Relaxed surfaces of Ba4InO (Cmcm)

Miller indices refer to the conventional cell with roughly a = 5.6 Å, b = 21.1 Å, c = 7.9 Å. A slab's termination, or an adsorbate's site, needn't be the most stable one. Unless it was free, the lattice is the bulk crystal's, which may come from another functional.

A (010) slab (8 Ba, 2 In and 2 O atoms, net moment 1.9 μB), relaxed in RPBE:
12
Lattice="5.5343 0 0 0 7.7175 0 0 0 23.2952" pbc="T T F"
Ba 0 0.008 7.714
Ba 0 3.851 7.714
O 0 1.929 9.457
In 2.767 5.788 9.582
Ba 2.767 1.929 9.797
Ba 0 0 11.648
Ba 0 3.859 11.648
Ba 2.767 5.788 13.498
In 2.767 1.929 13.713
O 0 5.788 13.838
Ba 0 3.867 15.581
Ba 0 7.709 15.581

A (010) slab with H added as an adsorbate (8 Ba, 1 H, 2 In and 2 O atoms, net moment 1 μB), relaxed in RPBE with the first 7 atoms held:
13
Lattice="5.5343 0 0 0 7.7175 0 0 0 23.2952" pbc="T T F"
Ba 0 0.008 6.464
Ba 0 3.851 6.464
O 0 1.929 8.207
In 2.767 5.788 8.332
Ba 2.767 1.929 8.547
Ba 0 0 10.398
Ba 0 3.859 10.398
In 2.763 1.93 12.449
Ba 2.793 5.788 12.357
O 5.514 5.789 12.515
Ba 0.174 3.88 14.311
Ba 0.174 7.699 14.31
H 1.823 5.79 14.869

A (010) slab with OH added as an adsorbate (8 Ba, 1 H, 2 In and 3 O atoms, net moment 1 μB), relaxed in RPBE with the first 7 atoms held:
14
Lattice="5.5343 0 0 0 7.7175 0 0 0 23.2952" pbc="T T F"
Ba 0 0.008 6.464
Ba 0 3.851 6.464
O 0 1.929 8.207
In 2.767 5.788 8.332
Ba 2.767 1.929 8.547
Ba 0 0 10.398
Ba 0 3.859 10.398
In 2.744 1.93 12.397
Ba 2.815 5.788 12.393
O 5.502 5.788 12.531
Ba 0.178 0.011 14.34
Ba 0.178 3.849 14.341
O 1.766 5.789 15.025
H 2.349 5.79 15.801

A (010) slab with OH added as an adsorbate (8 Ba, 1 H, 2 In and 3 O atoms, net moment 1 μB), relaxed in RPBE with the first 7 atoms held:
14
Lattice="5.5343 0 0 0 7.7175 0 0 0 23.2952" pbc="T T F"
Ba 0 0.008 6.464
Ba 0 3.851 6.464
O 0 1.929 8.207
In 2.767 5.788 8.332
Ba 2.767 1.929 8.547
Ba 0 0 10.398
Ba 0 3.859 10.398
Ba 2.766 5.783 12.161
In 2.767 1.928 12.393
O 0.003 5.785 12.542
Ba 5.533 3.852 14.356
Ba 0 7.715 14.351
O 5.521 5.782 15.966
H 5.494 5.787 16.934
